Relaxed structures from a DFT study of Mg on Ga's site at the perfect screw dislocation in GaAs (F-43m)

They can include metastable forms and reference structures, such as a clean host or a free molecule. Learned potentials proposed many of the starting structures, and made any amorphous part.

The defect in the dipole's cell (As288Ga287Mg, charge -1), relaxed in r2SCAN:
576
Lattice="21.2493 -19.6576 2.0034 20.655 19.6576 -2.0062 0 0 16.0337" pbc="T T T"
Ga 30.105 10.235 -0.973
As 27.774 9.469 -0.757
Ga 13.841 6.887 -0.673
As 13.846 9.34 -0.74
As 25.463 6.19 -0.565
Ga 16.158 10.177 -0.593
Ga 23.124 10.264 -0.569
As 16.156 12.633 -0.556
Ga 25.429 13.561 -0.595
As 18.513 6.123 -0.504
Ga 20.824 6.964 -0.49
As 20.811 9.421 -0.53
As 23.114 12.721 -0.508
Ga 18.463 13.476 -0.471
Ga 18.544 3.669 -0.363
As 18.44 15.931 -0.325
Ga 20.738 16.786 -0.296
Ga 40.727 0.403 0.024
As 20.661 19.235 -0.032
Ga 5.788 0.485 0.111
Ga 29.984 0.532 0.287
As 25.707 -3.656 0.371
Ga 14.121 -2.955 0.38
As 5.688 2.924 0.384
Ga 35.974 3.605 0.429
Ga 28.045 -2.846 0.505
As 33.669 2.73 0.599
Ga 8.004 3.696 0.62
As 11.851 -3.882 0.692
As 8.011 6.16 0.736
Ga 11.81 -6.297 0.771
As 30.423 -6.99 0.883
Ga 31.284 6.95 0.901
As 10.345 9.382 1.004
As 31.289 9.411 0.98
As 9.458 -6.967 1.118
Ga 10.335 6.927 1.074
Ga 32.723 -6.164 1.22
As 28.939 6.246 1.209
Ga 12.673 10.165 1.223
As 32.733 -3.681 1.338
As 12.729 2.781 1.331
Ga 28.951 3.82 1.279
Ga 26.614 10.283 1.29
As 15.02 6.089 1.377
Ga 24.302 7.002 1.446
As 17.326 9.377 1.428
As 24.294 9.459 1.419
As 26.615 12.745 1.362
Ga 14.986 13.445 1.438
Ga 7.039 -2.765 1.526
Ga 15.033 3.631 1.521
As 21.992 6.155 1.522
Ga 17.334 6.921 1.476
Ga 19.638 10.218 1.475
As 19.626 12.673 1.527
Ga 21.934 13.518 1.521
As 4.739 -3.637 1.583
Ga 35.05 -2.931 1.602
As 26.664 2.894 1.562
As 10.711 -0.568 1.658
As 19.712 2.85 1.679
Ga 22.017 3.696 1.66
As 21.9 15.971 1.679
As 34.889 -0.484 1.905
Ga 12.946 0.367 1.917
Ga 26.613 0.416 1.863
As 17.505 -0.453 2.022
As 24.34 -0.403 1.97
Ga 2.282 0.442 2.003
Ga 19.802 0.402 1.965
Ga 37.212 0.374 2.005
As 6.957 -0.331 2.095
As 20.006 -16.805 2.291
Ga 22.309 -15.95 2.306
As 22.199 -3.692 2.285
Ga 17.565 -2.905 2.277
Ga 24.508 -2.845 2.313
As 22.284 -13.497 2.443
As 19.922 -6.988 2.441
Ga 22.235 -6.144 2.443
As 15.264 -3.753 2.404
As 37.167 2.815 2.385
Ga 4.534 3.734 2.406
Ga 17.622 -12.744 2.49
Ga 24.596 -12.657 2.517
As 17.618 -10.286 2.541
As 24.595 -10.201 2.547
Ga 19.933 -9.443 2.49
Ga 15.277 -6.207 2.538
As 15.307 -13.586 2.589
As 26.914 -6.904 2.609
Ga 10.609 -2.913 2.61
Ga 26.911 -9.357 2.681
As 29.275 -3.638 2.654
As 9.177 3.012 2.723
Ga 32.471 3.63 2.738
Ga 12.963 -9.478 2.758
As 12.966 -7.028 2.772
Ga 29.25 -6.107 2.806
As 32.474 6.099 2.833
Ga 30.022 0.592 2.894
Ga 30.109 10.247 3.036
Ga 9.076 0.608 3.067
As 11.529 6.097 3.144
As 33.928 -7.043 3.218
Ga 8.287 -6.098 3.187
As 30.125 3 3.241
Ga 11.528 3.633 3.234
Ga 13.846 6.912 3.342
Ga 27.78 7.007 3.267
As 13.838 9.372 3.278
As 27.781 9.465 3.265
As 8.312 -3.627 3.36
Ga 31.57 -2.922 3.383
As 25.467 6.183 3.439
Ga 16.156 10.187 3.417
Ga 23.119 10.259 3.438
Ga 25.425 13.553 3.406
As 18.505 6.112 3.503
Ga 20.817 6.956 3.516
As 20.808 9.413 3.477
As 16.149 12.642 3.455
As 23.112 12.714 3.498
Ga 18.458 13.484 3.54
As 36.233 -3.758 3.583
Ga 3.544 -2.83 3.647
As 16.218 2.809 3.585
Ga 18.53 3.656 3.647
Ga 25.494 3.723 3.552
Ga 38.528 -2.905 3.702
As 23.187 2.884 3.681
As 18.433 15.939 3.69
Ga 20.73 16.794 3.718
As 38.454 -0.453 3.947
As 27.904 -0.346 3.861
As 3.385 -0.392 3.99
As 20.964 -0.424 3.993
Ga 16.265 0.37 3.964
Ga 23.247 0.433 3.962
Ga 40.745 0.404 4.001
As 20.635 19.242 3.994
As 13.936 -0.484 4.067
Ga 5.653 0.443 4.075
Ga 33.894 0.362 4.058
As 23.48 -16.768 4.286
Ga 18.823 -15.998 4.327
As 18.739 -3.726 4.291
Ga 21.043 -2.875 4.262
As 31.661 -0.572 4.318
Ga 18.762 -6.18 4.439
As 25.692 -3.638 4.393
Ga 14.073 -2.928 4.387
As 5.709 2.909 4.394
As 18.8 -13.541 4.473
As 25.762 -13.471 4.528
Ga 21.112 -12.695 4.456
As 21.105 -10.239 4.497
Ga 23.422 -9.395 4.534
As 16.452 -7.022 4.527
As 23.413 -6.939 4.475
Ga 28.001 -2.779 4.479
Ga 35.979 3.631 4.454
Ga 14.141 -12.765 4.64
Ga 16.455 -9.476 4.563
Ga 25.732 -6.096 4.569
As 33.677 2.782 4.64
Ga 28.077 -12.652 4.701
As 14.143 -10.312 4.711
As 28.078 -10.201 4.71
As 11.74 -3.662 4.677
Ga 7.998 3.834 4.681
Ga 11.756 -6.147 4.772
As 7.989 6.255 4.76
Ga 30.406 -9.427 4.949
As 30.415 -6.975 4.874
Ga 31.28 6.937 4.902
As 10.344 9.403 5.002
As 31.286 9.4 4.982
As 9.448 -6.946 5.134
Ga 10.338 6.949 5.075
Ga 32.766 -6.301 5.214
As 28.96 6.163 5.229
As 32.807 -3.886 5.302
Ga 28.955 3.694 5.341
Ga 12.668 10.181 5.261
Ga 26.603 10.292 5.293
As 12.723 2.731 5.372
As 15.016 6.07 5.384
Ga 24.295 6.998 5.446
As 17.327 9.373 5.433
As 24.29 9.454 5.423
As 26.599 12.744 5.372
Ga 7.059 -2.807 5.5
Ga 15.032 3.606 5.539
As 21.986 6.156 5.527
Ga 17.331 6.914 5.485
Ga 19.64 10.216 5.482
As 19.632 12.674 5.531
Ga 14.982 13.444 5.458
Ga 21.942 13.522 5.527
As 4.746 -3.652 5.583
Ga 35.075 -2.959 5.6
As 26.641 2.919 5.576
Ga 9.04 0.556 5.673
As 19.71 2.85 5.681
Ga 22.015 3.7 5.662
As 21.914 15.978 5.681
As 35.136 -0.508 5.937
Ga 19.78 0.399 5.941
Ga 26.754 0.474 5.855
As 17.497 -0.462 5.967
As 6.831 -0.387 6.025
As 24.442 -0.382 5.982
Ga 2.275 0.442 6.049
Ga 37.376 0.375 6.019
Ga 12.852 0.327 6.132
As 20.006 -16.806 6.294
Ga 22.308 -15.957 6.309
As 22.212 -3.679 6.304
Ga 17.556 -2.91 6.263
As 22.287 -13.502 6.45
As 15.257 -3.762 6.38
Ga 24.523 -2.826 6.353
As 37.194 2.811 6.387
Ga 4.53 3.733 6.388
Ga 17.628 -12.733 6.502
Ga 24.598 -12.658 6.526
Ga 19.937 -9.435 6.503
As 19.929 -6.98 6.454
Ga 15.274 -6.215 6.531
Ga 22.243 -6.135 6.459
As 15.314 -13.568 6.61
As 17.623 -10.276 6.555
As 24.59 -10.205 6.555
As 26.902 -6.925 6.616
As 29.217 -3.649 6.611
Ga 12.958 -9.483 6.731
Ga 26.91 -9.38 6.686
As 12.957 -7.028 6.718
As 9.171 2.869 6.655
Ga 29.225 -6.107 6.802
Ga 10.607 -3.014 6.824
Ga 32.428 3.642 6.781
As 32.459 6.108 6.847
As 31.641 -0.59 6.916
Ga 30.105 10.236 7.041
As 10.696 -0.59 7.082
As 11.51 6.098 7.145
Ga 8.266 -6.105 7.207
Ga 31.557 -3.019 7.185
Ga 11.482 3.637 7.208
Ga 27.772 7.025 7.241
As 33.916 -7.026 7.283
As 30.122 2.871 7.323
Ga 13.842 6.887 7.346
As 13.846 9.34 7.28
As 27.775 9.472 7.256
As 8.27 -3.648 7.401
As 25.461 6.197 7.439
Ga 16.158 10.177 7.424
Ga 23.125 10.263 7.446
Ga 25.43 13.561 7.422
As 18.514 6.122 7.513
Ga 20.825 6.964 7.526
As 20.812 9.42 7.487
As 16.156 12.632 7.462
As 23.115 12.72 7.509
Ga 18.463 13.476 7.546
As 36.223 -3.761 7.61
Ga 3.561 -2.822 7.649
As 16.244 2.815 7.602
Ga 25.476 3.746 7.577
Ga 38.517 -2.908 7.721
As 23.176 2.887 7.685
Ga 18.545 3.669 7.655
As 18.443 15.93 7.693
Ga 20.739 16.786 7.721
Ga 33.795 0.322 7.862
Ga 23.229 0.432 7.938
As 38.448 -0.461 8.02
As 3.485 -0.379 8.003
As 20.929 -0.42 7.983
As 27.785 -0.39 7.957
Ga 16.43 0.378 7.969
Ga 40.728 0.403 8.042
As 20.662 19.235 7.986
As 14.188 -0.505 8.056
Ga 5.788 0.486 8.128
As 23.473 -16.766 8.299
Ga 18.835 -15.988 8.336
As 18.712 -3.721 8.292
Ga 21.013 -2.871 8.26
Ga 29.989 0.561 8.332
Ga 18.749 -6.176 8.446
As 25.708 -3.646 8.416
Ga 14.121 -2.955 8.396
As 5.688 2.925 8.401
Ga 35.975 3.607 8.446
As 18.808 -13.536 8.479
As 25.764 -13.471 8.539
Ga 21.118 -12.693 8.462
As 21.109 -10.24 8.505
Ga 23.422 -9.396 8.546
As 16.437 -7.015 8.536
As 23.414 -6.943 8.487
Ga 28.043 -2.817 8.543
Ga 16.444 -9.472 8.572
Ga 25.732 -6.099 8.584
As 33.67 2.736 8.617
Ga 8.004 3.699 8.637
Ga 14.128 -12.747 8.652
Ga 28.072 -12.628 8.745
As 14.123 -10.283 8.719
As 28.077 -10.182 8.736
As 11.851 -3.881 8.707
Ga 11.81 -6.296 8.787
As 8.01 6.163 8.752
As 30.405 -6.96 8.87
Ga 31.287 6.96 8.918
Ga 30.414 -9.415 8.953
As 10.338 9.397 9.008
As 31.291 9.418 8.996
As 9.459 -6.966 9.134
Ga 10.332 6.94 9.085
Ga 32.706 -6.144 9.226
As 28.94 6.265 9.224
Ga 12.666 10.176 9.234
As 32.704 -3.661 9.326
As 12.729 2.782 9.349
Ga 28.949 3.842 9.294
Ga 26.616 10.283 9.305
As 15.02 6.089 9.395
As 17.326 9.377 9.446
As 24.296 9.459 9.434
As 26.616 12.745 9.378
Ga 7.04 -2.765 9.543
Ga 15.034 3.632 9.539
As 21.993 6.156 9.538
Ga 17.335 6.921 9.494
Ga 24.303 7.002 9.459
Ga 19.638 10.217 9.492
As 19.626 12.673 9.544
Ga 14.978 13.449 9.45
Ga 21.934 13.517 9.538
As 4.74 -3.637 9.601
Ga 35.031 -2.932 9.601
As 26.65 2.945 9.563
As 10.712 -0.567 9.676
As 19.714 2.85 9.695
Ga 22.019 3.698 9.676
As 21.9 15.969 9.697
As 34.884 -0.486 9.926
Ga 12.947 0.368 9.934
Ga 26.591 0.491 9.879
As 17.504 -0.453 10.039
As 24.339 -0.402 9.984
Ga 2.283 0.442 10.02
Ga 19.8 0.401 9.983
Ga 37.207 0.372 10.023
As 6.957 -0.33 10.111
As 20.006 -16.805 10.308
Ga 22.308 -15.95 10.323
As 22.177 -3.69 10.291
Ga 17.568 -2.905 10.289
As 15.266 -3.751 10.418
Ga 24.484 -2.855 10.359
As 37.164 2.813 10.402
Ga 4.534 3.735 10.423
As 22.283 -13.498 10.46
Ga 17.622 -12.744 10.506
Ga 24.595 -12.657 10.534
Ga 19.93 -9.444 10.507
As 19.918 -6.989 10.456
Ga 22.228 -6.142 10.463
As 15.308 -13.584 10.605
As 17.617 -10.286 10.558
As 24.593 -10.202 10.565
As 26.913 -6.898 10.633
Ga 15.279 -6.205 10.554
As 29.237 -3.627 10.649
Ga 10.611 -2.913 10.628
Ga 26.906 -9.347 10.699
As 9.177 3.014 10.739
Ga 12.965 -9.474 10.774
As 12.968 -7.025 10.788
Ga 29.247 -6.062 10.8
Ga 32.483 3.654 10.754
As 32.483 6.117 10.849
Ga 29.996 0.653 10.941
Ga 9.076 0.609 11.084
Ga 30.111 10.251 11.054
As 33.918 -7.032 11.226
Ga 8.288 -6.097 11.203
Ga 11.527 3.64 11.248
As 11.526 6.105 11.157
As 30.141 3.05 11.254
Ga 27.781 7.014 11.287
As 13.833 9.378 11.29
As 27.783 9.47 11.283
As 8.314 -3.627 11.377
Ga 31.515 -2.933 11.371
Ga 13.843 6.917 11.356
Ga 16.152 10.19 11.432
Ga 25.426 13.551 11.423
As 18.506 6.112 11.521
As 25.465 6.197 11.459
Ga 20.819 6.957 11.533
As 20.809 9.413 11.494
Ga 23.122 10.256 11.456
As 16.144 12.646 11.469
As 23.113 12.711 11.515
As 36.225 -3.755 11.587
As 16.221 2.809 11.602
Ga 25.49 3.741 11.571
Ga 18.454 13.484 11.555
Ga 38.521 -2.906 11.714
Ga 3.544 -2.831 11.665
As 23.188 2.888 11.698
Ga 18.533 3.655 11.665
As 18.427 15.94 11.705
Ga 20.726 16.792 11.735
As 27.883 -0.273 11.787
As 38.453 -0.454 11.963
As 3.386 -0.392 12.007
As 20.963 -0.424 12.01
Ga 16.267 0.37 11.982
Ga 23.247 0.435 11.973
Ga 40.744 0.403 12.017
As 20.634 19.241 12.01
As 13.937 -0.483 12.085
Ga 5.653 0.443 12.092
Ga 33.873 0.358 12.075
As 23.48 -16.768 12.303
Ga 18.82 -16.001 12.344
As 18.732 -3.726 12.308
Ga 21.034 -2.875 12.276
As 31.638 -0.573 12.331
As 25.647 -3.651 12.393
Ga 14.077 -2.927 12.404
As 5.71 2.91 12.411
As 18.796 -13.545 12.49
As 25.762 -13.47 12.544
Ga 21.107 -12.701 12.473
As 21.096 -10.248 12.514
As 16.452 -7.02 12.544
As 23.397 -6.959 12.492
Ga 18.761 -6.179 12.456
Ga 35.977 3.63 12.471
Ga 16.458 -9.473 12.58
Ga 23.41 -9.406 12.551
Ga 25.698 -6.077 12.575
Ga 14.148 -12.754 12.656
Ga 28.076 -12.647 12.717
As 14.147 -10.304 12.727
As 28.078 -10.197 12.724
As 11.743 -3.661 12.694
Mg 28.027 -2.719 12.653
As 33.675 2.781 12.655
Ga 7.998 3.836 12.697
Ga 11.758 -6.146 12.789
As 7.989 6.256 12.775
As 30.41 -6.966 12.882
Ga 31.282 6.942 12.921
Ga 30.405 -9.414 12.958
As 10.341 9.409 13.018
As 31.287 9.404 13
Ga 10.337 6.955 13.09
As 9.45 -6.943 13.152
Ga 32.758 -6.29 13.225
As 32.801 -3.874 13.297
As 28.961 6.17 13.251
Ga 12.666 10.184 13.276
Ga 26.603 10.292 13.313
As 12.723 2.733 13.387
Ga 28.956 3.703 13.357
As 15.015 6.072 13.398
As 17.325 9.374 13.448
As 24.291 9.454 13.445
As 26.599 12.744 13.39
Ga 7.06 -2.808 13.517
As 21.987 6.157 13.547
Ga 17.33 6.915 13.501
Ga 24.297 6.997 13.472
Ga 19.638 10.217 13.498
As 19.63 12.674 13.547
Ga 14.98 13.447 13.474
Ga 21.941 13.521 13.543
As 4.746 -3.653 13.6
Ga 35.067 -2.959 13.604
As 26.636 2.944 13.6
Ga 15.031 3.607 13.554
Ga 9.041 0.556 13.69
As 19.713 2.849 13.7
Ga 22.018 3.701 13.679
As 21.912 15.977 13.697
Ga 26.758 0.498 13.802
As 35.133 -0.508 13.947
As 17.499 -0.461 13.986
As 6.832 -0.387 14.042
As 24.45 -0.386 13.986
Ga 19.784 0.398 13.959
Ga 37.373 0.375 14.033
Ga 12.853 0.328 14.149
Ga 2.274 0.441 14.066
As 20.005 -16.807 14.311
Ga 22.307 -15.958 14.326
As 22.18 -3.683 14.331
Ga 17.558 -2.91 14.284
Ga 24.487 -2.847 14.323
As 15.259 -3.761 14.399
As 37.193 2.811 14.403
Ga 4.53 3.732 14.405
As 22.286 -13.503 14.466
Ga 17.626 -12.735 14.52
Ga 24.598 -12.659 14.543
Ga 19.933 -9.438 14.52
As 19.923 -6.983 14.473
Ga 15.276 -6.214 14.549
Ga 22.236 -6.138 14.471
As 15.313 -13.568 14.626
As 17.62 -10.278 14.573
As 24.591 -10.207 14.57
As 26.909 -6.92 14.619
Ga 12.96 -9.481 14.748
Ga 26.909 -9.372 14.698
As 12.958 -7.026 14.736
As 29.332 -3.731 14.733
As 9.171 2.869 14.671
Ga 10.609 -3.014 14.841
Ga 32.428 3.634 14.794
Ga 29.253 -6.151 14.859
As 31.65 -0.617 14.931
As 32.457 6.102 14.864
As 10.696 -0.589 15.099
Ga 8.267 -6.105 15.225
Ga 31.609 -3.051 15.243
Ga 11.482 3.638 15.223
As 11.51 6.098 15.16
As 33.916 -7.023 15.293
As 30.121 2.856 15.336
Ga 27.771 7.022 15.263
As 8.271 -3.648 15.418
As 36.214 -3.757 15.624
As 16.244 2.815 15.618
Ga 25.481 3.734 15.612
Ga 38.511 -2.908 15.737
Ga 3.56 -2.823 15.665
As 23.177 2.886 15.704
As 27.783 -0.42 15.938
Ga 33.794 0.319 15.872
Ga 23.24 0.43 15.938
As 38.447 -0.46 16.034
As 3.485 -0.38 16.019
As 20.937 -0.42 16.003
Ga 16.43 0.379 15.986
As 14.188 -0.506 16.073
As 23.473 -16.767 16.315
As 18.709 -3.722 16.319
Ga 21.009 -2.87 16.289
Ga 18.834 -15.988 16.353
As 18.808 -13.536 16.497
Ga 21.117 -12.694 16.479
As 21.108 -10.24 16.522
As 23.414 -6.945 16.499
Ga 18.749 -6.177 16.464
As 25.764 -13.472 16.556
Ga 16.444 -9.473 16.59
Ga 23.423 -9.398 16.559
As 16.436 -7.016 16.555
Ga 25.735 -6.107 16.584
Ga 14.127 -12.75 16.669
As 14.122 -10.286 16.737
Ga 28.071 -12.63 16.761
As 28.079 -10.184 16.75
Ga 30.42 -9.439 16.99
